Relaxed structures from a DFT study of one added water molecule (whole or as two hydroxyls) in amorphous In-Ga-Zn oxide (In:Ga:Zn = 4:2:3)

They can include metastable forms and reference structures, such as a clean host or a free molecule. Learned potentials proposed many of the starting structures, and made any amorphous part.

A periodic cell (Ga16H2In32O97Zn24), relaxed in r2SCAN:
171
Lattice="13.0345 0 0 0 13.0345 0 0 0 13.0345" pbc="T T T"
In 12.563 6.322 0.286
O 10.757 7.601 0.318
In 8.21 4.069 0.398
O 0.056 1.188 0.635
O 12.898 4.308 0.551
O 5.673 0.346 0.689
O 7.679 8.504 0.699
O 8.084 11.565 0.846
O 6.206 3.432 0.914
Zn 9.012 7.001 0.891
In 3.467 5.951 1.029
O 8.307 1.486 1.419
Zn 1.546 8.737 1.365
O 4.777 9.982 1.408
In 11.942 12.562 1.372
Zn 11.343 9.056 1.532
O 3.021 0.778 1.595
Ga 6.501 1.695 1.557
In 6.085 11.562 1.642
O 5.484 6.606 1.654
O 12.409 10.602 1.728
O 12.917 7.71 1.844
Ga 1.307 1.133 1.962
O 11.095 2.942 1.976
O 8.707 5.391 2.062
O 2.041 10.337 2.21
O 3.405 4.326 2.301
O 2.635 7.375 2.303
H 5.648 7.219 2.386
Zn 5.241 4.01 2.537
Zn 7.769 8.999 2.599
Zn 9.114 11.399 2.609
Zn 12.664 3.705 2.679
O 9.784 9.461 2.678
In 9.727 1.785 2.937
O 0.408 12.849 3.003
O 10.411 12.785 2.976
O 5.66 1.952 3.193
O 1.116 2.509 3.154
Zn 3.689 10.408 3.171
Zn 4.073 0.743 3.259
O 7.346 10.806 3.263
Ga 0.705 11.004 3.263
O 4.876 11.995 3.415
Ga 7.744 5.677 3.577
O 7.266 7.52 3.698
In 0.122 6.984 3.768
O 6.231 4.726 4.024
O 0.46 4.976 3.958
Ga 3.204 7.638 4.003
In 2.462 3.993 4.12
O 8.497 2.952 4.268
O 4.375 8.955 4.432
O 12.644 10.121 4.545
In 10.687 9.386 4.572
Zn 0.959 1.249 4.742
O 11.374 7.393 4.687
O 2.147 11.007 4.742
Zn 6.152 11.213 4.712
O 2.958 0.937 4.831
O 10.942 1.875 4.761
O 3.337 6.007 4.878
O 1.541 7.921 4.898
In 6.475 2.592 5.03
In 11.13 12.856 5.24
O 4.181 3.363 5.326
O 8.466 5.858 5.305
O 9.871 11.176 5.309
Ga 9.943 3.285 5.389
O 11.036 4.761 5.478
Ga 7.523 7.848 5.512
Zn 3.273 12.23 5.651
O 1.366 3.048 5.807
In 5.078 5.269 5.822
Ga 10.19 6.485 5.783
O 0.019 0.074 5.913
O 9.29 8.386 5.93
O 6.939 9.659 5.906
In 1.19 9.672 5.974
O 6.965 0.841 6.133
In 12.963 4.449 6.22
O 4.972 11.414 6.306
O 6.065 7.152 6.531
In 4.934 9.202 6.508
Zn 2.443 6.753 6.629
In 3.118 2.11 6.733
O 6.486 3.875 6.725
In 8.612 10.565 6.824
O 9.306 3.248 7.135
O 2.929 8.709 7.098
O 10.352 0.197 7.201
Zn 8.123 5.022 7.177
O 0.748 6.08 7.175
O 2.862 0.013 7.441
In 8.523 1.144 7.551
O 3.915 5.747 7.598
O 9.719 6.262 7.586
In 5.674 12.889 7.643
O 0.376 10.538 7.661
In 0.924 12.536 7.701
O 4.87 1.81 7.983
O 7.807 12.108 8.123
O 12.217 4.037 8.257
Ga 6.07 3.305 8.516
Ga 9.877 7.861 8.53
O 9.175 9.596 8.539
O 2.334 2.84 8.593
Ga 10.474 3.627 8.592
O 11.718 7.921 8.677
O 5.202 8.942 8.746
Ga 11.215 0.409 8.829
O 7.021 5.169 8.802
In 5.482 6.608 8.777
Zn 3.007 4.732 9.049
O 13.006 0.75 9.065
O 7.333 2.022 9.061
Zn 12.894 9.422 9.106
In 13.014 6.284 9.152
In 3.106 8.82 9.211
O 10.246 1.877 9.304
Zn 0.524 2.962 9.297
O 1.258 8.022 9.605
O 5.187 12.269 9.59
Zn 3.738 1.963 9.728
O 4.746 3.944 9.709
O 10.757 12.003 9.841
O 2.44 10.656 9.933
In 8.79 11.274 9.934
O 9.609 4.318 9.989
O 1.327 4.896 10.068
O 3.696 6.838 10.062
O 9.459 7.384 10.269
Ga 6.13 9.129 10.383
Ga 3.546 12.035 10.381
In 8.185 5.726 10.51
O 6.624 7.323 10.478
Zn 6.389 0.347 10.68
In 8.711 2.408 10.701
O 2.627 0.596 10.755
H 4.052 6.601 10.96
O 12.414 9.814 10.963
O 7.24 10.403 10.984
O 8.227 0.257 11.115
Zn 0.68 0.716 11.143
O 5.114 1.631 11.256
O 0.072 2.586 11.253
O 12.513 6.812 11.3
In 10.961 8.31 11.309
Zn 1.592 7.443 11.417
O 7.278 3.776 11.462
Ga 11.422 11.476 11.52
Zn 1.174 10.512 11.556
O 9.946 10.21 11.716
In 5.188 3.74 11.83
O 4.97 8.866 11.826
O 0.144 12.087 11.882
In 1.456 4.082 12.041
O 3.826 11.709 12.206
O 4.682 5.757 12.332
O 3.197 3.071 12.421
O 9.718 2.903 12.5
O 2.181 9.126 12.543
O 7.995 6.027 12.588
In 3.773 0.877 12.712
In 6.182 7.237 12.735
Zn 8.263 10.035 12.681
O 1.74 6.125 12.818
Ga 3.896 9.978 12.848
O 10.707 12.806 12.764
Zn 8.806 0.128 12.997
In 11.69 2.615 12.97

A periodic cell (Ga16H2In32O97Zn24), relaxed in HSE06:
171
Lattice="13.0345 0 0 0 13.0345 0 0 0 13.0345" pbc="T T T"
In 12.588 6.332 0.293
O 10.781 7.596 0.328
In 8.199 4.094 0.38
O 12.898 4.324 0.534
O 5.651 0.357 0.738
O 13.017 1.192 0.672
O 7.686 8.493 0.691
O 8.054 11.544 0.839
O 6.233 3.426 0.927
Zn 9.021 7 0.874
In 3.488 5.941 1.026
Zn 1.575 8.726 1.381
O 4.772 10.004 1.4
In 11.916 12.553 1.401
O 8.31 1.434 1.452
O 2.989 0.796 1.572
Ga 6.517 1.696 1.573
O 5.503 6.598 1.633
Zn 11.356 9.047 1.56
In 6.076 11.569 1.65
O 12.404 10.607 1.745
O 12.938 7.689 1.863
Ga 1.278 1.135 1.954
O 11.076 2.986 1.987
O 8.683 5.397 2.048
O 2.03 10.325 2.237
O 3.411 4.344 2.319
O 2.699 7.386 2.288
H 5.665 7.208 2.362
Zn 5.243 3.993 2.546
Zn 7.773 9.005 2.59
Zn 9.1 11.407 2.594
Zn 12.66 3.711 2.697
O 9.79 9.473 2.693
In 9.732 1.801 2.934
O 0.408 12.844 3
O 10.393 12.796 2.994
O 1.112 2.514 3.144
Zn 4.063 0.747 3.234
O 5.667 1.959 3.207
Zn 3.687 10.41 3.166
O 7.337 10.811 3.26
Ga 0.693 11 3.273
O 4.867 11.998 3.416
Ga 7.736 5.684 3.571
O 7.264 7.523 3.693
In 0.102 6.988 3.796
O 6.232 4.729 4.031
O 0.461 4.991 3.967
Ga 3.207 7.633 4.003
In 2.452 3.994 4.122
O 8.501 2.944 4.277
O 4.358 8.963 4.446
O 12.652 10.072 4.539
In 10.684 9.395 4.582
Zn 0.962 1.238 4.733
O 11.357 7.398 4.691
Zn 6.137 11.209 4.708
O 2.958 0.946 4.819
O 10.927 1.882 4.758
O 2.124 11.02 4.762
O 3.343 6.012 4.883
O 1.542 7.913 4.894
In 6.491 2.596 5.031
O 4.157 3.375 5.333
O 8.47 5.85 5.291
In 11.092 12.883 5.257
Ga 9.941 3.291 5.396
O 9.898 11.173 5.356
O 11.042 4.76 5.498
Ga 7.511 7.854 5.502
Zn 3.268 12.242 5.649
O 1.352 3.049 5.8
In 5.072 5.261 5.819
Ga 10.178 6.484 5.777
O 13.018 0.071 5.893
O 9.27 8.399 5.903
O 6.925 9.663 5.911
In 1.197 9.663 5.965
O 6.97 0.857 6.146
In 12.963 4.444 6.241
O 4.967 11.422 6.315
O 6.064 7.151 6.52
In 4.927 9.207 6.505
Zn 2.453 6.743 6.626
In 3.106 2.112 6.726
O 6.476 3.87 6.721
In 8.605 10.538 6.821
O 9.308 3.247 7.141
O 2.938 8.702 7.096
O 10.342 0.24 7.216
Zn 8.116 5.022 7.174
O 0.767 6.055 7.193
O 2.811 0.034 7.419
In 8.512 1.147 7.559
O 3.935 5.745 7.598
O 9.698 6.287 7.571
In 5.685 12.888 7.633
O 0.41 10.529 7.656
In 0.888 12.539 7.663
O 4.864 1.795 7.966
O 7.818 12.092 8.111
O 12.209 4.021 8.257
Ga 6.063 3.292 8.505
Ga 9.902 7.853 8.54
O 9.199 9.584 8.524
O 2.332 2.844 8.583
Ga 10.471 3.616 8.601
O 11.742 7.899 8.661
O 5.202 8.94 8.74
Ga 11.197 0.416 8.849
O 7.01 5.173 8.797
In 5.494 6.62 8.756
Zn 3.02 4.722 9.042
O 12.991 0.725 9.052
O 7.335 2.026 9.057
Zn 12.896 9.415 9.098
In 0.017 6.302 9.162
In 3.113 8.819 9.197
O 10.248 1.886 9.337
Zn 0.529 2.988 9.308
O 1.278 8.025 9.616
O 5.186 12.29 9.573
Zn 3.739 1.954 9.72
O 4.746 3.909 9.706
In 8.796 11.247 9.912
O 10.735 12.007 9.85
O 9.592 4.317 9.982
O 3.727 6.847 10.046
O 2.478 10.639 9.951
O 1.333 4.899 10.073
O 9.495 7.367 10.271
Ga 6.129 9.119 10.377
Ga 3.562 12.036 10.383
In 8.187 5.731 10.491
O 6.635 7.324 10.46
Zn 6.39 0.358 10.669
In 8.705 2.416 10.711
O 2.639 0.589 10.759
H 4.07 6.608 10.941
O 12.408 9.809 10.954
O 7.247 10.395 10.951
O 8.223 0.282 11.123
Zn 0.679 0.709 11.1
O 5.116 1.63 11.277
O 0.084 2.588 11.269
O 12.536 6.832 11.318
In 10.971 8.303 11.327
Zn 1.597 7.464 11.441
O 7.271 3.778 11.463
Zn 1.173 10.518 11.542
Ga 11.414 11.463 11.521
O 9.942 10.182 11.694
In 5.186 3.736 11.82
O 4.995 8.862 11.837
O 0.134 12.091 11.854
In 1.462 4.086 12.042
O 3.855 11.713 12.201
O 4.695 5.748 12.33
O 3.199 3.082 12.413
O 9.711 2.916 12.514
O 8.005 6.034 12.56
O 2.189 9.14 12.55
In 3.778 0.879 12.713
In 6.193 7.224 12.724
Zn 8.255 10.029 12.663
O 1.758 6.119 12.825
Ga 3.909 9.981 12.837
O 10.686 12.722 12.798
Zn 8.796 0.106 12.996
In 11.685 2.654 12.987

A periodic cell (Ga16H2In32O97Zn24), relaxed in r2SCAN:
171
Lattice="13.0345 0 0 0 13.0345 0 0 0 13.0345" pbc="T T T"
In 12.616 6.35 0.16
O 10.771 7.625 0.289
In 8.225 4.06 0.379
O 0.082 1.184 0.632
O 12.938 4.327 0.559
O 5.687 0.312 0.708
O 7.727 8.473 0.685
O 8.076 11.508 0.834
Zn 9.067 6.975 0.877
O 6.266 3.35 0.954
In 3.406 5.942 1.111
Zn 1.545 8.732 1.361
In 11.979 12.539 1.353
O 8.351 1.358 1.471
Zn 11.367 9.054 1.488
O 4.76 9.923 1.455
O 3.038 0.781 1.626
Ga 6.563 1.619 1.591
H 5.053 8.531 1.714
In 6.101 11.522 1.656
O 5.258 7.492 1.77
O 12.922 7.696 1.771
O 12.439 10.585 1.755
Ga 1.319 1.138 1.98
O 11.129 2.941 1.997
O 8.714 5.361 2.03
O 2.045 10.299 2.259
O 3.436 4.335 2.371
O 2.503 7.292 2.396
H 5.896 7.401 2.53
Zn 5.226 3.836 2.563
Zn 7.888 8.983 2.579
Zn 9.131 11.411 2.61
Zn 12.695 3.718 2.688
O 9.832 9.473 2.658
In 9.765 1.766 2.951
O 0.428 12.849 3.009
O 10.46 12.767 2.965
O 5.694 1.896 3.222
O 1.139 2.506 3.181
Zn 4.083 0.711 3.29
Zn 3.639 10.436 3.29
O 7.364 10.769 3.254
Ga 0.697 11.005 3.276
O 4.891 11.965 3.407
Ga 7.789 5.572 3.576
O 7.277 7.453 3.585
In 0.161 6.96 3.687
O 6.205 4.731 3.975
O 0.477 4.965 3.986
Ga 3.173 7.639 4.066
O 8.503 3.006 4.233
In 2.47 4.008 4.181
O 4.364 8.948 4.449
O 11.416 7.383 4.639
In 10.713 9.376 4.557
O 12.622 10.22 4.604
Zn 6.151 11.16 4.708
Zn 0.986 1.25 4.766
O 10.903 1.839 4.791
O 2.153 11.02 4.771
O 2.984 0.918 4.865
O 3.314 6.008 4.941
O 1.488 7.928 4.906
In 6.497 2.603 5.055
O 9.852 11.172 5.25
In 11.168 12.813 5.242
O 4.215 3.363 5.34
O 8.487 5.829 5.274
Ga 9.94 3.288 5.391
Ga 7.517 7.828 5.418
O 11.052 4.75 5.465
Ga 10.21 6.483 5.734
Zn 3.293 12.211 5.708
O 1.4 3.059 5.846
O 9.292 8.345 5.836
O 0.041 0.099 5.95
In 5.098 5.296 5.851
O 6.961 9.645 5.855
In 1.176 9.673 5.988
O 6.973 0.862 6.163
In 12.963 4.446 6.26
O 4.997 11.402 6.314
O 6.061 7.154 6.381
In 4.988 9.131 6.552
In 3.15 2.104 6.743
O 6.502 3.891 6.735
Zn 2.44 6.735 6.69
In 8.6 10.595 6.776
O 2.914 8.691 7.045
O 9.287 3.236 7.127
O 10.359 0.12 7.201
Zn 8.119 5.064 7.178
O 0.773 6.028 7.286
O 2.894 0.018 7.481
O 9.732 6.264 7.542
In 8.549 1.128 7.575
O 3.904 5.685 7.639
O 0.415 10.539 7.7
In 0.951 12.538 7.733
In 5.684 12.884 7.653
O 4.881 1.849 8.031
O 7.798 12.105 8.118
O 12.218 3.854 8.199
Ga 6.103 3.31 8.54
Ga 9.884 7.874 8.462
O 9.216 9.617 8.453
O 2.332 2.748 8.638
Ga 10.474 3.569 8.575
O 11.717 7.948 8.653
O 5.172 9.109 8.725
Ga 11.222 0.358 8.826
O 7.043 5.139 8.822
Zn 2.901 4.623 8.965
O 13.005 0.713 9.108
O 7.328 2 9.088
In 3.065 8.855 9.131
Zn 12.875 9.434 9.141
In 5.272 6.263 9.194
O 10.201 1.81 9.269
Zn 0.486 2.868 9.307
In 0.029 6.356 9.261
O 5.162 12.342 9.609
Zn 3.732 1.869 9.742
O 4.782 4.098 9.757
O 1.214 8.079 9.761
O 10.77 11.963 9.849
In 8.802 11.223 9.902
O 9.637 4.268 9.989
O 2.429 10.671 9.966
O 1.333 4.851 10.082
O 3.63 7.074 10.111
O 9.369 7.436 10.183
Ga 6.09 9.102 10.322
Ga 3.552 12.018 10.425
In 8.242 5.713 10.484
O 6.598 7.284 10.513
Zn 6.404 0.381 10.671
In 8.726 2.38 10.718
O 2.619 0.572 10.837
O 7.243 10.353 10.922
O 12.378 9.761 11.016
O 8.229 0.248 11.132
Zn 0.667 0.662 11.242
O 12.199 6.562 11.204
O 5.101 1.659 11.254
O 0.073 2.546 11.276
In 10.903 8.26 11.263
Zn 2.216 7.343 11.368
O 7.284 3.758 11.471
Ga 11.416 11.421 11.532
Zn 1.158 10.4 11.55
O 9.913 10.179 11.675
In 5.204 3.724 11.903
O 5.075 8.91 11.896
O 0.151 12.009 11.934
In 1.464 4.043 12.036
O 3.898 11.711 12.245
O 9.723 2.857 12.529
O 3.217 3.084 12.492
O 8.049 6.018 12.563
O 2.261 9.098 12.578
Zn 8.232 10.007 12.629
In 3.795 0.874 12.745
O 4.89 5.663 12.74
In 6.242 7.257 12.691
O 1.779 6.116 12.783
Ga 3.922 9.981 12.844
O 10.712 12.74 12.772
Zn 8.82 0.067 12.994
In 11.712 2.645 12.994

A periodic cell (Ga16H2In32O97Zn24), relaxed in HSE06:
171
Lattice="13.0345 0 0 0 13.0345 0 0 0 13.0345" pbc="T T T"
In 12.642 6.356 0.164
O 10.797 7.616 0.299
In 8.213 4.078 0.367
O 12.941 4.34 0.534
O 0.016 1.187 0.665
O 7.744 8.464 0.672
O 5.667 0.325 0.755
O 8.045 11.494 0.827
Zn 9.078 6.969 0.857
O 6.282 3.35 0.969
In 3.408 5.908 1.103
Zn 1.581 8.711 1.37
O 4.765 9.937 1.448
In 11.953 12.536 1.381
O 8.351 1.331 1.5
Zn 11.384 9.045 1.513
O 3.01 0.798 1.603
Ga 6.573 1.626 1.611
H 5.074 8.51 1.715
In 6.089 11.528 1.664
O 5.298 7.497 1.764
O 12.946 7.673 1.788
O 12.436 10.593 1.758
Ga 1.294 1.138 1.972
O 11.114 2.981 2.004
O 8.689 5.364 2.017
O 2.038 10.281 2.275
O 3.443 4.34 2.393
O 2.567 7.289 2.377
H 5.937 7.412 2.519
Zn 5.232 3.83 2.583
Zn 7.897 8.999 2.563
Zn 9.12 11.423 2.59
Zn 12.693 3.719 2.708
O 9.841 9.49 2.669
In 9.767 1.789 2.947
O 0.431 12.839 3.002
O 10.441 12.784 2.984
O 5.7 1.901 3.241
O 1.136 2.507 3.174
Zn 4.075 0.713 3.266
Zn 3.634 10.432 3.29
O 7.361 10.781 3.251
Ga 0.689 10.994 3.271
O 4.881 11.966 3.408
Ga 7.781 5.583 3.57
O 7.285 7.461 3.572
In 0.139 6.964 3.715
O 6.21 4.733 3.989
O 0.479 4.978 3.991
Ga 3.178 7.623 4.064
O 8.503 2.995 4.246
In 2.462 4.008 4.188
O 4.347 8.947 4.462
O 11.396 7.386 4.638
In 10.713 9.384 4.563
O 12.646 10.144 4.579
Zn 6.138 11.159 4.705
Zn 0.992 1.236 4.756
O 10.893 1.857 4.784
O 2.144 11.027 4.779
O 2.986 0.925 4.855
O 3.319 6.003 4.949
O 1.494 7.907 4.905
In 6.508 2.608 5.063
O 8.492 5.822 5.259
O 9.891 11.167 5.303
In 11.124 12.854 5.258
Ga 9.934 3.298 5.4
O 4.197 3.373 5.353
Ga 7.506 7.837 5.4
O 11.058 4.752 5.488
Ga 10.197 6.484 5.728
Zn 3.292 12.22 5.705
O 1.391 3.059 5.84
O 9.272 8.356 5.806
O 0.007 0.089 5.922
In 5.092 5.294 5.857
O 6.949 9.65 5.856
In 1.193 9.662 5.971
O 6.975 0.881 6.184
In 12.961 4.434 6.283
O 4.997 11.414 6.322
O 6.056 7.157 6.352
In 4.986 9.125 6.551
In 3.141 2.1 6.735
O 6.489 3.892 6.737
Zn 2.442 6.727 6.691
In 8.594 10.566 6.769
O 2.92 8.683 7.045
O 9.281 3.236 7.133
O 10.35 0.172 7.213
Zn 8.107 5.07 7.177
O 0.792 5.991 7.313
O 2.842 0.034 7.459
O 9.708 6.286 7.526
In 8.536 1.133 7.59
In 5.697 12.881 7.647
O 3.916 5.686 7.653
O 0.445 10.531 7.682
In 0.912 12.539 7.692
O 4.874 1.839 8.021
O 7.813 12.087 8.105
O 12.203 3.808 8.187
O 9.24 9.6 8.433
Ga 6.094 3.302 8.536
Ga 9.911 7.862 8.472
O 2.328 2.74 8.63
Ga 10.463 3.557 8.581
O 11.741 7.925 8.629
O 5.169 9.146 8.716
Ga 11.2 0.368 8.846
O 7.033 5.138 8.827
Zn 2.891 4.603 8.944
O 12.988 0.69 9.093
O 7.324 2.004 9.091
In 3.076 8.867 9.118
Zn 12.877 9.427 9.12
In 5.259 6.228 9.227
O 10.19 1.817 9.298
Zn 0.481 2.868 9.311
In 0.063 6.38 9.279
O 5.157 12.376 9.595
Zn 3.73 1.85 9.733
O 4.78 4.089 9.761
O 1.237 8.091 9.757
In 8.812 11.178 9.873
O 10.741 11.972 9.859
O 9.622 4.271 9.983
O 2.459 10.662 9.98
O 1.332 4.85 10.082
O 3.656 7.113 10.117
O 9.403 7.421 10.187
Ga 6.083 9.092 10.31
Ga 3.565 12.017 10.431
In 8.244 5.721 10.471
O 6.596 7.28 10.503
Zn 6.403 0.405 10.661
In 8.718 2.393 10.733
O 2.629 0.565 10.847
O 7.253 10.339 10.886
O 12.37 9.76 10.994
O 8.216 0.295 11.155
Zn 0.665 0.651 11.204
O 12.234 6.592 11.216
O 5.092 1.666 11.271
O 0.08 2.541 11.288
In 10.915 8.255 11.282
Zn 2.243 7.366 11.378
O 7.273 3.758 11.479
Zn 1.154 10.399 11.535
Ga 11.407 11.41 11.531
O 9.911 10.154 11.654
In 5.201 3.722 11.907
O 5.103 8.915 11.903
O 0.138 12.009 11.905
In 1.465 4.043 12.026
O 3.928 11.715 12.24
O 9.725 2.884 12.539
O 3.217 3.107 12.494
O 8.052 6.02 12.541
O 2.275 9.11 12.58
Zn 8.224 10.009 12.609
In 3.8 0.874 12.747
In 6.253 7.257 12.684
O 4.908 5.662 12.752
O 1.796 6.112 12.777
Ga 3.939 9.986 12.838
O 10.691 12.665 12.807
Zn 8.808 0.056 12.998
In 11.708 2.677 13.008
